Relaxed structures from a DFT study of the etch step *Ti + *OH + HCl(g) + H2O(g) → *Ti-Cl + H2O(g) + H2O(g) (HCl turning OH into H2O, with H2O as the proton's relay) on hydroxylated anatase TiO2(001), with 4.7 terminal OH per nm²

They can include metastable forms and reference structures, such as a clean host or a free molecule. Learned potentials proposed many of the starting structures, and made any amorphous part.

A slab (ClH11O77Ti36), relaxed in r2SCAN+rVV10 with the first 63 atoms held:
125
Lattice="11.3252 0 0 0 11.3252 0 0 0 27.5" pbc="T T F"
H 8.21 0.36 6
H 1.22 0.57 6.51
H 5.07 3.08 6.62
O 7.6 0.6 6.71
H 11.32 2.15 6.73
O 0.3 0.59 6.82
O 3.49 0.59 6.82
H 3.69 1.57 6.77
H 7.43 2.14 6.76
O 11.25 3.14 6.79
O 4.14 3.08 6.88
O 7.27 3.13 6.88
O 0.02 5.88 7.62
O 3.73 5.9 7.63
O 7.56 5.91 7.6
O 3.81 9.17 7.6
O 11.28 9.15 7.62
O 7.57 9.2 7.66
Ti 7.53 4.21 8.25
Ti 11.31 4.17 8.21
Ti 3.76 10.86 8.22
Ti 7.54 10.87 8.23
Ti 3.77 4.22 8.28
Ti 11.32 10.81 8.27
Ti 0 7.5 8.41
Ti 3.77 7.54 8.4
Ti 7.55 7.51 8.42
O 5.67 11.15 8.64
O 9.45 11.13 8.65
O 1.91 3.92 8.66
O 9.41 4 8.69
O 5.64 4.2 8.78
O 5.66 7.53 8.78
O 9.43 7.52 8.78
O 1.88 7.57 8.78
O 1.87 10.9 8.75
O 3.76 3.74 10.23
O 7.54 3.72 10.22
O 11.32 3.74 10.19
O 7.55 11.25 10.2
O 11.32 11.25 10.24
O 3.78 11.28 10.2
O 3.77 7.5 10.33
O 7.55 7.48 10.33
O 11.32 7.49 10.34
Ti 1.87 3.71 10.64
Ti 9.43 3.73 10.63
Ti 5.66 11.3 10.64
Ti 9.44 11.3 10.65
Ti 5.66 3.75 10.66
Ti 1.89 7.5 10.73
Ti 5.66 7.52 10.73
Ti 9.44 7.51 10.73
Ti 1.89 11.27 10.66
O 1.88 1.84 11.06
O 5.66 1.85 11.06
O 9.43 1.84 11.06
O 1.88 5.61 11.09
O 5.66 5.63 11.12
O 9.44 5.62 11.1
O 1.89 9.39 11.12
O 5.66 9.4 11.09
O 9.43 9.4 11.1
O 5.671 11.291 12.608
O 9.441 11.296 12.64
O 1.875 3.717 12.672
O 5.652 3.724 12.695
O 9.437 3.726 12.677
O 1.891 7.501 12.692
O 5.657 7.521 12.698
O 9.423 7.512 12.68
O 1.86 11.293 12.651
Ti 1.869 9.407 13.031
Ti 5.666 9.413 13.023
Ti 9.428 9.416 13.026
Ti 1.878 1.85 13.106
Ti 5.653 1.839 13.083
Ti 9.432 1.869 13.102
Ti 1.882 5.591 13.112
Ti 5.662 5.593 13.124
Ti 9.431 5.609 13.124
O 7.548 9.403 13.421
O 11.315 9.371 13.425
O 3.768 9.451 13.4
O 3.763 1.822 13.525
O 7.554 1.817 13.515
O 3.773 5.641 13.539
O 11.313 1.815 13.555
O 0.004 5.613 13.55
O 7.534 5.614 13.561
O 5.667 1.507 15.001
O 9.435 5.924 15.038
O 9.433 9.412 14.982
O 1.877 9.451 14.979
O 5.657 9.474 14.967
O 1.882 1.681 15.079
O 9.417 1.705 15.096
O 1.911 5.803 15.074
O 5.628 5.777 15.105
Ti 7.545 9.397 15.345
Ti 11.316 9.388 15.341
Ti 3.771 9.458 15.3
Ti 0.003 1.422 15.53
Ti 3.781 1.415 15.512
Ti 7.547 1.393 15.486
Ti 3.77 6.09 15.508
Ti 7.549 6.059 15.548
Ti 11.322 6.055 15.531
O 3.781 7.771 16.003
O 0.029 7.778 16.129
O 7.501 7.778 16.13
O 3.743 11.058 16.139
O 7.576 11.055 16.128
O 11.297 11.084 16.105
O 7.274 2.485 16.947
O 11.297 5.014 16.93
O 3.976 2.396 16.971
H 7.579 4.049 17.041
O 7.627 5.04 16.966
O 0.009 2.446 17.064
H 11.317 4.03 17.073
H 3.808 3.323 17.243
H 6.372 2.442 17.304
Cl 3.684 5.238 17.612
H 11.082 2.068 17.913

A slab (ClH11O77Ti36), relaxed in r2SCAN+rVV10 with the first 63 atoms held:
125
Lattice="11.3252 0 0 0 11.3252 0 0 0 27.5" pbc="T T F"
H 8.209 0.358 6
H 1.219 0.565 6.51
H 5.074 3.08 6.616
O 7.602 0.597 6.709
H 11.316 2.146 6.725
O 0.296 0.587 6.818
O 3.492 0.589 6.821
H 3.692 1.567 6.768
H 7.426 2.144 6.76
O 11.254 3.138 6.788
O 4.137 3.077 6.883
O 7.269 3.125 6.881
O 0.017 5.879 7.621
O 3.733 5.895 7.627
O 7.56 5.909 7.598
O 11.28 9.149 7.622
O 3.805 9.166 7.598
O 7.571 9.197 7.658
Ti 11.31 4.165 8.206
Ti 3.755 10.856 8.22
Ti 7.536 10.867 8.233
Ti 3.772 4.221 8.28
Ti 7.527 4.213 8.252
Ti 11.322 10.812 8.269
Ti -0.001 7.499 8.414
Ti 3.772 7.538 8.405
Ti 7.549 7.511 8.417
O 5.666 11.151 8.643
O 1.909 3.917 8.657
O 9.411 4.004 8.693
O 9.453 11.131 8.65
O 5.644 4.198 8.778
O 5.663 7.532 8.775
O 9.434 7.519 8.785
O 1.884 7.566 8.78
O 1.871 10.9 8.752
O 3.765 3.738 10.233
O 7.541 3.722 10.218
O 11.323 3.737 10.187
O 7.551 11.246 10.197
O 11.315 11.25 10.237
O 3.781 11.277 10.204
O 3.774 7.502 10.328
O 7.546 7.479 10.333
O 11.324 7.494 10.337
Ti 1.874 3.714 10.639
Ti 9.431 3.734 10.633
Ti 5.655 11.305 10.639
Ti 9.438 11.298 10.65
Ti 5.659 3.75 10.664
Ti 1.887 7.501 10.727
Ti 5.658 7.518 10.728
Ti 9.437 7.509 10.728
Ti 1.89 11.271 10.658
O 1.876 1.839 11.058
O 5.665 1.846 11.059
O 9.434 1.844 11.06
O 1.883 5.615 11.093
O 5.657 5.631 11.125
O 9.435 5.617 11.103
O 1.894 9.389 11.119
O 5.66 9.404 11.093
O 9.427 9.398 11.096
O 5.671 11.306 12.629
O 9.428 11.282 12.608
O 1.888 3.728 12.67
O 5.644 3.736 12.692
O 9.437 3.729 12.685
O 1.876 7.5 12.695
O 5.661 7.527 12.691
O 9.436 7.505 12.692
O 1.868 11.294 12.651
Ti 1.866 9.409 13.033
Ti 5.667 9.425 13.022
Ti 9.431 9.404 13.027
Ti 9.43 1.834 13.081
Ti 1.879 1.852 13.102
Ti 5.658 1.854 13.115
Ti 1.879 5.593 13.119
Ti 5.659 5.606 13.113
Ti 9.444 5.583 13.125
O 7.549 9.442 13.425
O 11.311 9.416 13.426
O 3.768 9.464 13.395
O 3.762 1.829 13.546
O 11.319 1.841 13.509
O 7.546 1.861 13.529
O 3.772 5.673 13.537
O 7.545 5.653 13.543
O 0.002 5.632 13.58
O 9.443 1.388 14.964
O 1.881 9.38 14.973
O 5.655 9.405 14.966
O 9.429 9.384 14.985
O 5.668 1.633 15.061
O 1.85 1.662 15.073
O 1.927 5.733 15.107
O 9.415 5.748 15.111
O 5.644 5.788 15.084
Ti 3.768 9.442 15.292
Ti 7.544 9.404 15.345
Ti 11.315 9.365 15.35
Ti 3.767 1.43 15.53
Ti 7.561 1.385 15.5
Ti 11.312 1.356 15.475
Ti 7.558 6.044 15.514
Ti 3.776 6.075 15.506
Ti 0.011 6.008 15.579
O 3.766 7.744 16.007
O 0.008 7.724 16.126
O 7.518 7.725 16.091
O 0.027 11.01 16.129
O 3.754 11.046 16.102
O 7.519 11.016 16.152
O 7.842 2.468 16.869
O 10.951 2.473 16.884
O 3.756 2.371 17.003
H 7.675 3.452 16.98
O 0.042 5.019 17.024
O 7.383 4.975 17.011
H 11.312 4.029 17.083
H 10.017 2.461 17.16
H 3.775 3.295 17.322
H 6.546 5.07 17.493
Cl 3.973 5.241 17.639
